Relaxed structures from a DFT study of randomly placed P atoms on Ir sites in Ir (Fm-3m); 12.0 per 100 lattice sites

They can include metastable forms, forms that only their symmetry keeps from distorting, and reference structures, such as a clean host or a free molecule. Many lattices were held, and may come from another functional. Learned potentials proposed many of the starting structures, and made any amorphous part.

A periodic cell (183 Ir and 25 P atoms), relaxed in PBEsol with the lattice free:
208
Lattice="3.8659 -9.6555 9.5583 3.7997 -7.7491 -11.468 13.4024 5.7907 0.0485" pbc="T T T"
P 7.72 -6.379 -9.669
Ir 15.089 -2.419 -9.692
Ir 11.517 -5.918 -9.602
Ir 5.693 -7.754 -9.536
Ir 17.207 -3.92 -9.5
Ir 12.702 -3.54 -9.47
Ir 9.921 -3.549 -9.409
P 5.696 -9.743 -8.18
Ir 3.687 -7.72 -7.702
Ir 11.498 -7.721 -7.664
Ir 7.81 -7.643 -7.726
Ir 13.394 -5.731 -7.687
Ir 9.744 -5.643 -7.655
Ir 7.743 -3.822 -7.679
Ir 9.614 -9.643 -7.639
Ir 17.148 -5.841 -7.63
Ir 13.592 -1.917 -7.605
Ir 5.738 -5.92 -7.522
Ir 15.42 -3.915 -7.461
P 11.497 -4.024 -7.441
Ir 15.374 0.076 -7.423
Ir 4.873 -9.622 -6.001
P 6.183 -7.694 -6.007
Ir 7.771 -5.688 -5.854
Ir 11.61 -2.14 -5.884
Ir 5.66 -3.88 -5.803
Ir 9.589 -11.556 -5.707
Ir 7.641 -9.619 -5.697
Ir 11.496 -9.581 -5.741
Ir 9.584 -7.687 -5.741
Ir 13.41 -7.679 -5.715
Ir 17.2 -7.725 -5.675
Ir 11.505 -5.797 -5.661
Ir 15.337 -5.828 -5.697
Ir 13.48 -3.929 -5.69
Ir 9.557 -3.799 -5.655
Ir 7.534 -2.12 -5.651
Ir 13.369 -0.095 -5.663
P 14.972 1.774 -5.662
Ir 3.972 -5.946 -5.578
Ir 15.358 -1.973 -5.632
P 5.762 -11.884 -5.547
Ir 3.401 -3.769 -4.138
Ir 17.356 -5.69 -3.966
Ir 7.791 -0.194 -3.97
Ir 7.643 -11.574 -3.863
Ir 7.371 -7.482 -3.94
Ir 11.225 -0.326 -3.946
Ir 9.645 -13.48 -3.77
Ir 11.476 -11.496 -3.803
Ir 9.552 -9.618 -3.838
Ir 13.409 -9.578 -3.804
Ir 3.844 -7.917 -3.805
Ir 11.449 -7.699 -3.768
P 5.598 -5.912 -3.836
Ir 9.493 -5.777 -3.804
Ir 13.384 -5.786 -3.773
Ir 15.299 -3.921 -3.795
Ir 11.454 -3.824 -3.814
Ir 5.632 -1.951 -3.849
Ir 13.347 -1.969 -3.768
Ir 13.397 1.823 -3.762
Ir 15.247 -11.485 -3.679
Ir 19.164 -7.733 -3.733
Ir 15.353 -7.635 -3.729
Ir 7.19 -4.109 -3.718
Ir 15.348 -0.124 -3.71
Ir 17.413 -9.754 -3.585
Ir 5.913 -9.599 -3.447
Ir 9.252 -2.37 -3.284
Ir 17.44 -12.231 -2.39
Ir 4.089 -5.482 -2.124
P 14.849 -13.573 -1.972
P 7.983 -9.849 -2.009
P 5.523 -3.596 -2.041
Ir 3.735 -1.978 -1.968
Ir 9.521 -15.479 -1.942
Ir 7.691 -13.497 -1.909
Ir 5.7 -11.632 -1.872
Ir 9.718 -11.623 -1.891
Ir 20.949 -11.485 -1.893
Ir 13.359 -11.44 -1.866
Ir 11.456 -9.595 -1.903
Ir 9.451 -7.792 -1.919
Ir 13.381 -7.699 -1.88
Ir 11.44 -5.72 -1.87
P 9.365 -4.287 -1.939
Ir 17.083 -4.052 -1.888
Ir 1.872 -3.899 -1.906
Ir 13.351 -3.867 -1.871
Ir 15.255 -2.057 -1.885
P 7.598 -1.384 -1.921
Ir 13.407 -0.078 -1.854
Ir 5.66 -0.033 -1.902
Ir 11.353 1.784 -1.883
P 18.848 -10.429 -1.819
Ir 15.422 -9.669 -1.789
Ir 17.277 -7.721 -1.843
P 15.493 -6.134 -1.8
Ir 7.669 -5.878 -1.807
Ir 11.26 -1.837 -1.67
Ir 13.231 3.724 -1.662
Ir 5.435 -7.773 -1.647
P 9.95 0.1 -1.304
Ir 11.199 -13.909 -0.742
Ir 9.113 2.576 -0.283
Ir 5.974 -2.098 -0.239
Ir 7.914 0.13 -0.229
P 11.335 3.473 -0.237
Ir 7.645 -11.478 -0.104
Ir 7.74 -15.419 0.04
P 9.092 -13.409 0.027
P 15.291 -11.227 -0.027
Ir 17.524 -9.692 -0.028
Ir 9.59 -9.638 0.045
Ir 7.585 -7.753 0.022
Ir 11.507 -7.691 0.027
Ir 13.488 -5.79 -0.008
Ir 5.81 -5.725 0.033
Ir 7.921 -3.86 0.026
Ir 3.844 -3.835 0.015
Ir 1.881 -1.942 -0.006
Ir 15.498 -0.143 -0.04
Ir 3.805 -0.038 -0.048
Ir 5.69 2.01 0.045
Ir 11.597 -11.467 0.066
Ir 5.689 -9.685 0.1
Ir 13.416 -9.597 0.072
Ir 15.344 -7.715 0.052
Ir 19.23 -7.713 0.079
Ir 9.623 -5.87 0.089
Ir 17.258 -5.819 0.133
Ir 11.606 -3.884 0.099
Ir 15.338 -3.842 0.096
Ir 13.468 -1.958 0.082
Ir 13.527 1.823 0.148
P 4.011 -7.325 0.171
Ir 11.679 0.021 0.201
P 9.756 -2.322 0.365
Ir 5.892 -0.053 1.749
Ir 11.278 2.227 1.7
Ir 15.464 -9.81 1.804
Ir 7.781 -1.911 1.848
Ir 7.72 -13.528 1.921
Ir 9.612 -11.632 1.864
Ir 7.674 -9.637 1.897
Ir 11.432 -9.61 1.885
Ir 17.27 -7.773 1.926
Ir 5.688 -7.726 1.904
Ir 13.448 -7.712 1.913
Ir 5.819 -3.803 1.89
Ir 3.889 -1.918 1.918
Ir 9.657 0.043 1.935
Ir 5.807 -11.625 1.951
Ir 9.577 -7.713 1.963
Ir 7.698 -5.785 1.964
Ir 11.539 -5.836 2.011
Ir 15.335 -5.838 1.991
Ir 3.85 -5.719 1.977
Ir 1.957 -3.874 1.955
Ir 13.46 -3.929 2.031
Ir 17.218 -3.89 1.997
Ir 11.535 -1.935 1.977
Ir 15.363 -1.949 2.01
Ir 13.529 -0.026 2.046
Ir 9.656 -3.953 2.054
Ir 13.33 -11.342 2.217
Ir 7.687 -11.503 3.764
Ir 5.776 -9.665 3.807
Ir 9.597 -9.647 3.831
Ir 11.604 -7.856 3.79
Ir 15.298 -7.934 3.828
Ir 5.777 -5.778 3.828
Ir 7.677 -3.855 3.835
Ir 11.54 -0.008 3.847
P 13.445 -9.593 3.94
Ir 3.859 -7.747 3.896
Ir 7.636 -7.689 3.851
Ir 13.456 -5.879 3.92
Ir 17.294 -5.901 3.851
Ir 11.544 -3.908 3.888
Ir 3.932 -3.774 3.852
Ir 13.458 -1.987 3.92
Ir 9.617 -1.901 3.853
Ir 15.376 -3.924 3.959
Ir 15.411 0.142 3.997
Ir 9.75 -5.955 4.082
P 9.479 -7.973 5.465
P 17.313 -3.926 5.505
Ir 15.396 -6.069 5.73
Ir 7.649 -9.623 5.789
Ir 13.399 -7.862 5.772
Ir 5.778 -7.707 5.783
Ir 3.953 -5.752 5.767
Ir 7.657 -5.728 5.775
Ir 9.575 -3.787 5.767
Ir 11.528 -1.935 5.8
Ir 15.379 -1.764 5.787
Ir 5.543 -11.445 5.887
P 13.493 -3.271 5.892
P 10.933 -5.658 6.066
Ir 13.088 -5.377 6.608
Ir 11.167 -7.706 7.207
Ir 15.628 -3.894 7.239
Ir 5.724 -9.596 7.702
Ir 7.661 -7.66 7.678
Ir 3.884 -7.627 7.659
Ir 9.41 -5.681 7.827

A periodic cell (183 Ir and 25 P atoms), relaxed in PBEsol with the lattice free:
208
Lattice="3.861 -9.6747 9.5592 3.794 -7.751 -11.4549 13.3963 5.8035 0.0453" pbc="T T T"
Ir 15.082 -2.407 -9.682
P 7.696 -6.397 -9.622
Ir 11.514 -5.918 -9.602
Ir 5.678 -7.756 -9.545
Ir 17.196 -3.914 -9.492
Ir 12.696 -3.54 -9.454
Ir 9.914 -3.554 -9.393
P 5.705 -9.728 -8.164
Ir 3.697 -7.733 -7.691
Ir 7.732 -7.695 -7.67
Ir 11.486 -7.724 -7.659
Ir 9.704 -5.686 -7.677
Ir 13.388 -5.737 -7.688
Ir 7.738 -3.808 -7.67
Ir 9.595 -9.648 -7.621
Ir 5.756 -5.841 -7.605
Ir 17.129 -5.836 -7.626
Ir 13.586 -1.909 -7.599
Ir 15.405 -3.91 -7.465
P 11.433 -4.018 -7.425
Ir 15.398 0.086 -7.403
Ir 4.861 -9.623 -5.987
P 6.053 -7.6 -5.984
Ir 7.748 -5.689 -5.856
Ir 11.605 -2.126 -5.874
Ir 5.654 -3.872 -5.806
Ir 9.573 -11.557 -5.688
Ir 7.613 -9.638 -5.669
Ir 11.485 -9.583 -5.728
Ir 9.553 -7.7 -5.73
Ir 13.398 -7.681 -5.707
Ir 17.172 -7.728 -5.669
Ir 11.484 -5.796 -5.679
Ir 15.317 -5.823 -5.694
Ir 13.461 -3.928 -5.694
Ir 9.559 -3.811 -5.667
Ir 13.371 -0.098 -5.659
P 14.991 1.769 -5.665
Ir 4.065 -6.024 -5.555
Ir 7.539 -2.119 -5.634
Ir 15.352 -1.98 -5.631
P 5.821 -11.857 -5.542
Ir 3.413 -3.796 -4.154
Ir 7.385 -7.508 -3.955
Ir 17.363 -5.68 -3.996
Ir 7.803 -0.176 -3.97
Ir 11.214 -0.323 -3.935
Ir 9.65 -13.504 -3.755
Ir 7.647 -11.593 -3.829
Ir 11.47 -11.501 -3.79
Ir 9.531 -9.623 -3.813
Ir 13.404 -9.577 -3.791
Ir 3.828 -7.983 -3.797
Ir 11.435 -7.701 -3.767
P 5.642 -5.927 -3.759
Ir 9.482 -5.778 -3.804
Ir 13.351 -5.787 -3.777
Ir 15.268 -3.932 -3.789
Ir 11.444 -3.823 -3.814
Ir 13.341 -1.969 -3.764
Ir 5.634 -1.946 -3.848
Ir 13.399 1.814 -3.775
Ir 15.239 -11.49 -3.671
Ir 19.144 -7.724 -3.736
Ir 15.344 -7.601 -3.704
Ir 7.175 -4.114 -3.715
Ir 15.364 -0.136 -3.714
Ir 17.402 -9.763 -3.589
Ir 5.915 -9.612 -3.43
Ir 9.238 -2.374 -3.288
Ir 17.431 -12.231 -2.373
Ir 4.078 -5.484 -2.11
P 14.842 -13.592 -1.956
P 7.976 -9.845 -1.968
P 5.511 -3.593 -2.029
Ir 3.74 -1.987 -1.96
Ir 9.509 -15.51 -1.943
Ir 7.682 -13.513 -1.903
Ir 5.69 -11.649 -1.864
Ir 9.719 -11.64 -1.872
Ir 20.912 -11.493 -1.9
Ir 11.452 -9.605 -1.888
Ir 9.468 -7.788 -1.899
Ir 13.364 -7.697 -1.873
Ir 11.421 -5.714 -1.865
P 9.339 -4.291 -1.934
Ir 17.054 -4.08 -1.885
Ir 1.87 -3.91 -1.912
Ir 13.335 -3.87 -1.868
Ir 15.251 -2.06 -1.88
P 7.591 -1.39 -1.923
Ir 13.41 -0.079 -1.858
Ir 5.659 -0.032 -1.913
Ir 11.358 1.783 -1.884
Ir 13.364 -11.447 -1.845
P 18.826 -10.427 -1.815
Ir 15.413 -9.666 -1.785
Ir 17.276 -7.742 -1.834
P 15.523 -6.132 -1.769
Ir 7.654 -5.896 -1.809
Ir 11.252 -1.854 -1.67
Ir 13.222 3.743 -1.667
Ir 5.403 -7.786 -1.636
P 9.955 0.092 -1.325
Ir 11.197 -13.945 -0.725
Ir 9.123 2.585 -0.288
Ir 5.962 -2.091 -0.226
Ir 7.92 0.138 -0.239
P 11.338 3.487 -0.233
Ir 7.637 -11.487 -0.096
Ir 3.805 -0.028 -0.058
Ir 7.695 -15.457 0.035
P 9.082 -13.443 -0.002
P 15.283 -11.238 -0.032
Ir 17.511 -9.701 -0.013
Ir 7.575 -7.769 0.023
Ir 11.496 -7.698 0.038
Ir 13.481 -5.793 -0.006
Ir 5.797 -5.742 0.041
Ir 7.906 -3.868 0.027
Ir 3.838 -3.842 0.019
Ir 1.88 -1.951 -0.01
Ir 15.48 -0.135 -0.038
Ir 5.689 2.019 0.021
Ir 11.59 -11.48 0.082
Ir 5.679 -9.7 0.116
Ir 9.586 -9.65 0.055
Ir 13.402 -9.602 0.085
Ir 15.33 -7.719 0.063
Ir 19.216 -7.714 0.085
Ir 9.614 -5.876 0.1
Ir 17.248 -5.83 0.145
Ir 11.611 -3.888 0.116
Ir 15.323 -3.844 0.103
Ir 13.458 -1.958 0.082
Ir 13.518 1.834 0.136
P 3.987 -7.343 0.187
Ir 11.677 0.017 0.193
P 9.745 -2.318 0.369
Ir 11.277 2.219 1.691
Ir 15.458 -9.823 1.804
Ir 7.763 -1.908 1.849
Ir 5.866 -0.017 1.779
Ir 7.735 -13.528 1.881
Ir 9.606 -11.609 1.901
Ir 7.673 -9.642 1.912
Ir 11.422 -9.616 1.913
Ir 17.266 -7.788 1.939
Ir 5.675 -7.737 1.909
Ir 13.431 -7.713 1.924
Ir 5.811 -3.808 1.889
Ir 3.894 -1.919 1.902
Ir 9.649 0.034 1.921
Ir 5.807 -11.645 1.963
Ir 9.572 -7.719 1.985
Ir 7.688 -5.791 1.968
Ir 11.532 -5.833 2.018
Ir 15.326 -5.846 2.003
Ir 3.84 -5.722 1.981
Ir 1.953 -3.87 1.956
Ir 17.192 -3.903 2.015
Ir 15.358 -1.95 2.002
Ir 11.532 -1.934 1.978
Ir 13.524 -0.021 2.043
Ir 9.643 -3.95 2.052
Ir 13.472 -3.928 2.051
Ir 13.323 -11.358 2.219
Ir 7.683 -11.52 3.769
Ir 5.746 -9.701 3.799
Ir 15.291 -7.956 3.826
Ir 11.6 -7.849 3.805
Ir 17.275 -5.914 3.849
Ir 5.769 -5.778 3.833
Ir 7.671 -3.854 3.837
Ir 11.528 -0.002 3.839
Ir 9.594 -9.605 3.896
P 13.444 -9.618 3.935
Ir 3.836 -7.73 3.868
Ir 7.626 -7.699 3.853
Ir 13.449 -5.88 3.933
Ir 11.537 -3.906 3.886
Ir 3.917 -3.769 3.852
Ir 13.455 -1.979 3.918
Ir 9.611 -1.9 3.851
Ir 15.392 -3.938 4.025
Ir 15.391 0.166 4.003
Ir 9.744 -5.954 4.073
P 4.073 -9.576 5.591
P 9.256 -7.933 5.637
Ir 15.398 -6.1 5.729
Ir 7.599 -9.708 5.773
Ir 13.402 -7.869 5.772
Ir 5.737 -7.751 5.77
Ir 3.946 -5.755 5.769
Ir 7.653 -5.724 5.765
Ir 9.58 -3.782 5.764
Ir 11.526 -1.935 5.799
Ir 15.369 -1.737 5.778
Ir 5.528 -11.508 5.882
P 13.497 -3.3 5.868
P 10.932 -5.678 6.041
Ir 13.082 -5.404 6.623
Ir 11.171 -7.714 7.197
Ir 15.614 -3.906 7.171
Ir 7.681 -7.686 7.619
Ir 5.695 -9.641 7.703
Ir 3.864 -7.628 7.671
Ir 9.421 -5.678 7.824

A periodic cell (183 Ir and 25 P atoms), relaxed in PBEsol with the lattice free:
208
Lattice="-0.0027 11.5464 -7.5873 -0.0261 -7.7903 -11.5202 -15.3542 -0.0137 -0.0258" pbc="T T T"
Ir -11.664 1.881 -17.351
Ir -9.682 3.748 -17.41
Ir -13.29 4.151 -17.427
Ir -7.615 1.835 -17.31
Ir -3.95 1.818 -17.34
Ir -1.673 3.552 -17.252
Ir -5.764 3.849 -17.149
P -15.2 1.926 -16.825
Ir -9.695 1.695 -15.541
Ir -7.77 3.752 -15.468
Ir -0.032 0.001 -15.391
Ir -11.54 3.693 -15.368
Ir -9.668 5.555 -15.429
Ir -5.771 -2.031 -15.3
Ir -1.947 -2.008 -15.309
Ir -11.531 -0.201 -15.305
Ir -7.681 -0.095 -15.259
Ir -3.867 -0.101 -15.327
Ir -5.746 1.809 -15.332
Ir -2.005 1.814 -15.293
Ir -13.409 1.858 -15.288
Ir -15.26 3.822 -15.341
Ir -3.871 3.75 -15.286
Ir -1.918 5.642 -15.271
Ir -13.446 5.735 -15.295
Ir -6.162 5.817 -15.098
P -7.687 2.073 -13.817
Ir -9.595 3.537 -13.556
Ir -1.843 -3.974 -13.483
Ir -15.367 -2.012 -13.465
Ir -5.714 -3.953 -13.441
Ir -7.714 -2.058 -13.393
Ir -3.813 -2.018 -13.425
P -11.536 -1.574 -13.377
Ir -13.479 -0.077 -13.437
Ir -9.586 -0.108 -13.406
Ir -5.736 -0.144 -13.374
Ir -1.882 -0.104 -13.421
Ir -11.49 1.781 -13.4
Ir -3.86 1.79 -13.393
Ir -15.366 1.857 -13.428
Ir -5.915 3.674 -13.357
Ir -13.399 3.753 -13.385
Ir -1.942 3.755 -13.394
Ir -11.392 5.628 -13.387
Ir -3.843 5.646 -13.371
Ir -15.34 5.683 -13.36
Ir -13.382 7.594 -13.366
Ir -13.524 -4.733 -13.342
Ir -1.929 7.595 -13.348
Ir -10.266 -3.549 -13.175
Ir -5.644 7.617 -13.192
P -7.502 6.184 -13.096
Ir -8 -5.099 -12.64
Ir -0.37 -6.095 -12.407
P -13.469 -6.645 -12.073
P -12.058 -4.06 -11.668
Ir -7.984 4.395 -11.701
Ir -7.856 8.326 -11.731
Ir -3.743 -3.92 -11.561
Ir -13.317 -2.061 -11.646
Ir -5.699 -5.883 -11.525
Ir -0.032 -3.688 -11.51
Ir -5.767 -2.062 -11.506
Ir -15.344 -0.102 -11.525
Ir -11.467 -0.092 -11.475
Ir -7.624 -0.062 -11.492
Ir -3.752 -0.139 -11.509
Ir -13.433 1.804 -11.492
Ir -5.697 1.779 -11.453
Ir -1.902 1.821 -11.502
Ir -9.517 1.857 -11.466
Ir -15.318 3.736 -11.468
Ir -11.483 3.702 -11.483
Ir -3.872 3.716 -11.486
Ir -13.411 5.638 -11.463
Ir -1.921 5.649 -11.465
Ir -11.492 7.536 -11.486
Ir -15.305 7.592 -11.475
Ir -3.653 -7.608 -11.399
Ir -9.473 -1.902 -11.353
Ir -5.711 5.668 -11.401
Ir -3.783 7.554 -11.399
P -10.002 5.618 -11.313
Ir -10.303 -5.534 -11.231
P -2.281 -5.734 -11.129
P -7.667 -3.479 -11.12
P -2.086 -2.047 -11.094
P -7.618 2.183 -10.131
Ir -7.783 -5.857 -9.834
Ir -15.359 -5.802 -9.664
Ir -13.399 -3.877 -9.67
Ir -9.469 7.517 -9.651
Ir -5.836 -3.924 -9.561
Ir -1.919 -3.937 -9.566
Ir -11.424 -2 -9.579
Ir -13.398 -0.137 -9.606
Ir -5.647 -0.149 -9.634
Ir -1.903 -0.121 -9.553
Ir -15.326 1.8 -9.575
Ir -3.811 1.816 -9.562
Ir -5.838 3.739 -9.575
Ir -1.891 3.74 -9.583
Ir -15.328 5.659 -9.606
Ir -5.76 7.565 -9.589
Ir -3.788 9.45 -9.567
Ir -11.44 9.471 -9.568
Ir -3.88 -2.05 -9.511
Ir -15.329 -1.982 -9.549
Ir -9.563 -0.013 -9.461
Ir -11.459 1.834 -9.547
Ir -13.409 3.719 -9.545
Ir -9.49 3.697 -9.529
Ir -11.517 5.647 -9.502
Ir -3.809 5.664 -9.523
Ir -13.392 7.593 -9.515
Ir -1.904 7.572 -9.527
Ir -15.306 9.515 -9.541
Ir -3.943 -5.801 -9.443
Ir -9.403 -3.796 -9.42
Ir -7.624 -1.756 -9.416
Ir -7.624 5.678 -9.418
P -11.541 -5.869 -9.273
Ir -7.47 9.479 -9.301
Ir -7.297 1.098 -8.118
P -7.603 -3.845 -7.89
Ir -9.559 9.675 -7.765
Ir -15.346 -3.956 -7.712
Ir -11.487 -3.959 -7.73
Ir -13.391 -2.031 -7.678
Ir -15.333 -0.084 -7.652
Ir -13.379 1.713 -7.708
P -0.591 3.775 -7.653
Ir -3.923 7.61 -7.662
Ir -2.063 9.513 -7.657
P -0.347 11.051 -7.722
Ir -3.876 -3.923 -7.601
Ir -1.898 -2.011 -7.628
Ir -3.906 -0.154 -7.612
Ir -11.482 -0.088 -7.589
P -5.186 1.784 -7.636
Ir -1.92 1.841 -7.618
Ir -11.445 3.721 -7.644
Ir -3.915 3.779 -7.627
Ir -9.589 5.601 -7.625
Ir -5.776 5.688 -7.589
Ir -1.908 5.716 -7.613
P -13.379 6.285 -7.564
Ir -11.355 7.586 -7.561
Ir -0.026 7.604 -7.628
Ir -9.519 -1.847 -7.538
Ir -9.669 1.837 -7.482
Ir -7.681 3.771 -7.537
Ir -7.782 7.546 -7.506
Ir -5.978 -2.108 -7.428
P -5.909 10.012 -7.405
Ir -13.809 9.714 -7.306
Ir -13.875 4.169 -6.891
Ir -9.368 -4.098 -6.117
P -9.618 8.122 -6.004
P -7.821 -1.575 -5.932
Ir -15.326 -2.08 -5.784
Ir -13.421 -0.183 -5.755
Ir -1.991 7.667 -5.753
Ir -11.383 -2.07 -5.705
Ir -3.829 -1.969 -5.722
Ir -5.966 -0.129 -5.671
Ir -1.874 -0.066 -5.744
Ir -15.241 1.869 -5.737
Ir -3.876 1.86 -5.697
Ir -1.92 3.795 -5.669
Ir -11.648 5.56 -5.688
Ir -3.848 5.733 -5.721
Ir -13.364 7.613 -5.669
Ir -5.778 7.634 -5.716
Ir -11.697 1.858 -5.648
Ir -7.686 1.946 -5.646
Ir -9.716 3.761 -5.571
Ir -5.768 3.805 -5.634
Ir -7.687 5.671 -5.615
Ir -0.068 5.838 -5.635
Ir -9.578 0.024 -5.491
P -13.527 2.314 -4.179
P -9.396 1.963 -3.951
Ir -1.853 -2.027 -3.857
Ir -15.303 3.835 -3.853
P -9.915 -2.128 -3.779
Ir -13.396 -2.039 -3.833
Ir -11.63 -0.146 -3.846
Ir -3.83 -0.044 -3.831
P -0.506 0.022 -3.84
Ir -5.764 1.897 -3.775
Ir -1.88 1.899 -3.793
Ir -11.703 3.779 -3.775
Ir -3.83 3.853 -3.776
Ir -13.448 5.718 -3.787
Ir -9.585 5.744 -3.812
Ir -5.66 -1.959 -3.743
Ir -7.791 3.681 -3.586
P -7.023 0.007 -3.475
Ir -13.905 0.409 -2.778
Ir -9.134 -0.181 -2.662
Ir -10.941 1.771 -2.216
Ir -1.983 -0.112 -1.989
Ir -3.785 1.93 -1.919
Ir -5.528 -0.13 -1.721
Ir -11.554 -0.101 -0.307
Ir -7.791 0.151 -0.23
